Relaxed structures: Fd-3m NdMg2(111) on Fm-3m Au(111)

3 cells of NdMg2(111) on 13 of Au(111), with [1-21] along [3-41]; the film is strained by −1.1% and −1.1% in the plane and +0.9% along its normal. The learned potential PET-MAD placed the film on the substrate, for up to three pairs of terminations. DFT then relaxed up to 6 Å on each side of the interface, with the rest of the substrate held and the rest of the film rigid, and the same atoms of each slab alone.

The interface (65 Au, 36 Mg and 18 Nd atoms), relaxed in r2SCAN+rVV10:
119
Lattice="-2.9074 10.0714 0 -7.2684 -7.5535 0 0 0 38.4" pbc="T T F"
Au -7.267 -5.878 6.755
Au -5.813 -3.36 6.755
Au -7.267 -0.842 6.755
Au -4.359 -0.842 6.755
Au -1.452 -0.842 6.755
Au -8.721 1.676 6.755
Au -5.813 1.676 6.755
Au -2.906 1.676 6.755
Au -7.267 4.194 6.755
Au -4.359 4.194 6.755
Au -1.452 4.194 6.755
Au -5.813 6.711 6.755
Au -2.906 6.711 6.755
Au -5.814 -5.04 9.183
Au -7.268 -2.522 9.183
Au -4.361 -2.522 9.183
Au -8.722 -0.004 9.183
Au -5.814 -0.004 9.183
Au -2.907 -0.004 9.183
Au -7.268 2.514 9.183
Au -4.361 2.514 9.183
Au -1.454 2.514 9.183
Au -5.814 5.032 9.183
Au -2.907 5.032 9.183
Au -4.361 7.549 9.183
Au -2.907 10.067 9.183
Au -7.268 -4.196 11.554
Au -4.361 -4.196 11.554
Au -8.722 -1.679 11.554
Au -5.815 -1.679 11.554
Au -2.907 -1.679 11.554
Au -7.268 0.839 11.554
Au -4.361 0.839 11.554
Au -1.454 0.839 11.554
Au -8.722 3.357 11.554
Au -5.815 3.357 11.554
Au -2.907 3.357 11.554
Au -4.361 5.875 11.554
Au -2.907 8.393 11.554
Au -7.189 -5.915 13.861
Au -5.86 -3.354 13.912
Au -4.424 -0.875 13.866
Au -1.38 -0.79 13.915
Au -5.779 1.613 13.921
Au -2.903 1.659 13.896
Au -7.226 4.14 13.914
Au -1.515 4.195 13.923
Au -4.349 4.271 13.856
Au -5.747 6.778 13.921
Au -7.282 -0.878 14.059
Au -8.671 1.665 14.054
Au -2.899 6.746 14.057
Au -5.791 -5.029 16.235
Au -4.359 -2.54 16.237
Au -5.829 5.05 16.246
Au -3.643 0.223 16.278
Au -1.271 1.788 16.265
Au -3.794 3.066 16.262
Au -7.72 -2.813 16.397
Au -8.707 0.003 16.387
Au -6.807 2.301 16.381
Au -4.41 8.123 16.412
Au -5.974 -0.66 17.525
Au -9.523 2.726 17.54
Au -3.389 5.516 17.526
Mg -4.718 1.797 18.347
Mg -5.98 -3.498 18.417
Mg -2.088 0.066 18.371
Mg -1.905 3.203 18.362
Mg -7.063 4.127 18.42
Mg -5.846 6.932 18.421
Mg -8.247 -1.583 18.727
Mg -7.575 1.202 18.716
Mg -3.057 7.952 18.722
Nd -5.247 -0.842 20.437
Nd -6.788 -6.672 20.468
Nd -3.878 4.997 20.459
Mg -7.745 -3.375 21.043
Mg -1.949 -1.674 21.046
Mg -6.285 2.539 21.04
Nd -4.377 -4.19 21.597
Nd -2.928 1.681 21.608
Nd -8.728 0.006 21.837
Mg -7.268 -5.029 23.577
Mg -6.538 -2.098 23.579
Mg -3.635 -1.252 23.584
Mg -0.723 -0.42 23.579
Mg -5.814 0.846 23.577
Mg -7.996 2.944 23.584
Mg -5.084 3.777 23.579
Mg -2.182 4.622 23.584
Mg -4.36 6.721 23.577
Nd -4.359 -4.189 25.487
Nd -8.72 0.007 25.487
Nd -2.905 1.686 25.487
Mg -6.785 -6.708 26.1
Mg -5.332 -0.833 26.1
Mg -3.878 5.042 26.1
Nd -7.752 -3.353 26.708
Nd -1.937 -1.675 26.708
Nd -6.298 2.521 26.708
Mg -5.567 -5.455 28.642
Mg -4.843 -2.513 28.639
Mg -7.022 -0.416 28.648
Mg -4.113 0.42 28.642
Mg -1.207 1.263 28.648
Mg -9.204 1.683 28.639
Mg -3.389 3.362 28.639
Mg -5.568 5.459 28.648
Mg -2.659 6.295 28.642
Nd -7.748 -3.355 30.534
Nd -1.933 -1.676 30.534
Nd -6.294 2.52 30.534
Mg -4.355 -4.19 31.281
Mg -8.717 0.007 31.281
Mg -2.902 1.685 31.281
Nd -6.773 -6.707 31.614
Nd -5.319 -0.832 31.614
Nd -3.865 5.043 31.614

The strained slab of Fd-3m NdMg2(111) alone (36 Mg and 18 Nd atoms), relaxed in r2SCAN+rVV10:
54
Lattice="-2.9074 10.0714 0 -7.2684 -7.5535 0 0 0 26.88" pbc="T T F"
Mg -6.071 -3.777 6.924
Mg -3.14 -2.932 6.933
Mg -8.234 -1.696 6.932
Mg -2.42 -0.018 6.933
Mg -7.501 1.265 6.933
Mg -4.617 2.098 6.924
Mg -1.686 2.943 6.933
Mg -6.78 4.179 6.933
Mg -3.164 7.973 6.923
Nd -6.773 -6.719 8.869
Nd -5.319 -0.846 8.869
Nd -3.867 5.029 8.869
Mg -7.749 -3.359 9.42
Mg -1.934 -1.681 9.42
Mg -6.295 2.515 9.42
Nd -4.365 -4.197 9.917
Nd -8.726 0 9.917
Nd -2.911 1.679 9.917
Mg -7.262 -5.033 11.931
Mg -6.532 -2.103 11.934
Mg -3.63 -1.257 11.938
Mg -0.718 -0.424 11.934
Mg -5.809 0.842 11.931
Mg -7.991 2.939 11.938
Mg -5.079 3.772 11.934
Mg -2.176 4.618 11.938
Mg -4.355 6.717 11.931
Nd -4.353 -4.194 13.841
Nd -8.714 0.002 13.841
Nd -2.899 1.681 13.841
Mg -6.78 -6.713 14.455
Mg -5.326 -0.838 14.455
Mg -3.872 5.037 14.455
Nd -7.747 -3.358 15.063
Nd -1.932 -1.68 15.063
Nd -6.293 2.517 15.063
Mg -5.561 -5.46 16.997
Mg -4.837 -2.518 16.994
Mg -7.016 -0.421 17.003
Mg -4.107 0.415 16.997
Mg -1.202 1.258 17.003
Mg -9.198 1.678 16.994
Mg -3.383 3.357 16.994
Mg -5.563 5.454 17.003
Mg -2.654 6.29 16.997
Nd -7.743 -3.36 18.889
Nd -1.928 -1.681 18.889
Nd -6.289 2.515 18.889
Mg -4.35 -4.194 19.635
Mg -8.711 0.002 19.635
Mg -2.896 1.681 19.635
Nd -6.767 -6.712 19.968
Nd -5.314 -0.837 19.968
Nd -3.86 5.038 19.968

The interface (65 Au, 36 Mg and 18 Nd atoms), relaxed in r2SCAN+rVV10:
119
Lattice="-2.9074 10.0714 0 -7.2684 -7.5535 0 0 0 38.4" pbc="T T F"
Au -7.267 -5.878 6.77
Au -5.813 -3.36 6.77
Au -7.267 -0.842 6.77
Au -4.359 -0.842 6.77
Au -1.452 -0.842 6.77
Au -8.721 1.676 6.77
Au -5.813 1.676 6.77
Au -2.906 1.676 6.77
Au -7.267 4.194 6.77
Au -4.359 4.194 6.77
Au -1.452 4.194 6.77
Au -5.813 6.711 6.77
Au -2.906 6.711 6.77
Au -5.814 -5.04 9.198
Au -7.268 -2.522 9.198
Au -4.361 -2.522 9.198
Au -8.722 -0.004 9.198
Au -5.814 -0.004 9.198
Au -2.907 -0.004 9.198
Au -7.268 2.514 9.198
Au -4.361 2.514 9.198
Au -1.454 2.514 9.198
Au -5.814 5.032 9.198
Au -2.907 5.032 9.198
Au -4.361 7.549 9.198
Au -2.907 10.067 9.198
Au -7.268 -4.196 11.569
Au -4.361 -4.196 11.569
Au -8.722 -1.679 11.569
Au -5.815 -1.679 11.569
Au -2.907 -1.679 11.569
Au -7.268 0.839 11.569
Au -4.361 0.839 11.569
Au -1.454 0.839 11.569
Au -8.722 3.357 11.569
Au -5.815 3.357 11.569
Au -2.907 3.357 11.569
Au -4.361 5.875 11.569
Au -2.907 8.393 11.569
Au -7.106 -5.971 13.852
Au -4.396 -0.895 13.946
Au -3.028 1.56 13.877
Au -7.222 4.162 13.924
Au -1.479 4.363 13.856
Au -7.258 -0.838 13.971
Au -1.441 -0.839 13.994
Au -8.693 1.644 14.015
Au -5.812 1.65 14.025
Au -4.337 4.174 14.003
Au -5.807 6.705 13.972
Au -2.941 6.751 13.972
Au -5.826 -3.401 14.054
Au -1.411 2.516 15.754
Au -6.119 4.993 16.339
Au -4.064 -2.25 16.398
Au -8.853 0.198 16.436
Au -6.054 -0.466 16.474
Au -6.975 2.454 16.478
Au -4.206 7.224 16.5
Au -8.011 -2.453 16.698
Au -2.184 -0.152 16.657
Au -4.28 1.698 16.686
Au -9.67 2.973 16.677
Au -3.461 4.38 16.749
Au -5.929 -4.32 16.819
Nd -1.493 2.401 18.509
Mg -3.992 -0.178 18.671
Mg -8.23 4.016 18.744
Mg -2.465 5.895 18.694
Nd -7.275 0.751 18.82
Nd -5.914 6.533 18.786
Nd -6.343 -2.55 19.247
Nd -4.94 3.279 19.197
Nd -3.469 9.07 19.15
Mg -7.096 -5.57 21.447
Mg -2.744 1.146 21.409
Mg -2.006 4.094 21.419
Mg -3.464 -1.753 21.495
Mg -8.575 -0.56 21.511
Mg -7.856 2.44 21.532
Mg -7.137 5.32 21.541
Mg -4.153 6.157 21.523
Mg -5.591 0.315 21.551
Nd -6.349 -2.641 23.378
Nd -4.893 3.244 23.359
Nd -3.45 9.116 23.357
Mg -7.357 0.733 24.006
Mg -1.543 2.411 24.006
Mg -5.904 6.608 24.006
Nd -3.963 -0.109 24.614
Nd -8.324 4.087 24.614
Nd -2.51 5.766 24.614
Mg -7.594 -3.89 26.524
Mg -4.692 -3.044 26.529
Mg -6.87 -0.945 26.522
Mg -1.056 0.733 26.522
Mg -9.053 1.152 26.529
Mg -6.141 1.985 26.524
Mg -3.238 2.831 26.529
Mg -5.417 4.93 26.522
Mg -4.687 7.86 26.524
Nd -3.964 -0.103 28.487
Nd -8.325 4.094 28.487
Nd -2.51 5.772 28.487
Mg -6.383 -2.623 29.041
Mg -4.929 3.251 29.041
Mg -3.475 9.126 29.041
Nd -7.35 0.738 29.686
Nd -1.535 2.417 29.686
Nd -5.896 6.613 29.686
Mg -5.902 -4.286 31.539
Mg -8.067 -2.196 31.537
Mg -5.174 -1.369 31.541
Mg -2.252 -0.518 31.537
Mg -4.448 1.589 31.539
Mg -9.535 2.828 31.541
Mg -6.613 3.679 31.537
Mg -3.72 4.506 31.541
Mg -2.994 7.464 31.539

The strained slab of Fd-3m NdMg2(111) alone (36 Mg and 18 Nd atoms), relaxed in r2SCAN+rVV10:
54
Lattice="-2.9074 10.0714 0 -7.2684 -7.5535 0 0 0 26.88" pbc="T T F"
Nd -7.332 0.702 6.959
Nd -1.517 2.381 6.959
Nd -5.878 6.577 6.959
Mg -3.97 -0.13 7.281
Mg -8.331 4.067 7.281
Mg -2.516 5.745 7.281
Nd -6.384 -2.651 8.082
Nd -4.931 3.224 8.082
Nd -3.477 9.099 8.082
Mg -7.104 -5.588 9.893
Mg -3.463 -1.812 9.889
Mg -8.551 -0.554 9.889
Mg -5.65 0.287 9.893
Mg -2.736 1.124 9.889
Mg -7.824 2.384 9.889
Mg -2.009 4.062 9.889
Mg -7.097 5.321 9.889
Mg -4.197 6.162 9.893
Nd -6.35 -2.656 11.817
Nd -4.896 3.219 11.817
Nd -3.442 9.094 11.817
Mg -7.357 0.711 12.431
Mg -1.542 2.39 12.431
Mg -5.904 6.586 12.431
Nd -3.963 -0.131 13.039
Nd -8.324 4.066 13.039
Nd -2.509 5.744 13.039
Mg -7.594 -3.911 14.95
Mg -6.87 -0.967 14.947
Mg -1.056 0.712 14.947
Mg -6.141 1.964 14.95
Mg -5.417 4.908 14.947
Mg -4.687 7.839 14.95
Mg -4.692 -3.065 14.954
Mg -9.053 1.131 14.954
Mg -3.238 2.81 14.954
Nd -3.964 -0.124 16.912
Nd -8.325 4.073 16.912
Nd -2.51 5.751 16.912
Mg -6.383 -2.645 17.466
Mg -4.929 3.23 17.466
Mg -3.475 9.105 17.466
Nd -7.35 0.717 18.111
Nd -1.535 2.396 18.111
Nd -5.896 6.592 18.111
Mg -5.902 -4.307 19.965
Mg -8.067 -2.218 19.962
Mg -5.174 -1.39 19.966
Mg -2.252 -0.539 19.962
Mg -4.448 1.568 19.965
Mg -9.535 2.806 19.966
Mg -6.613 3.657 19.962
Mg -3.72 4.485 19.966
Mg -2.994 7.442 19.965
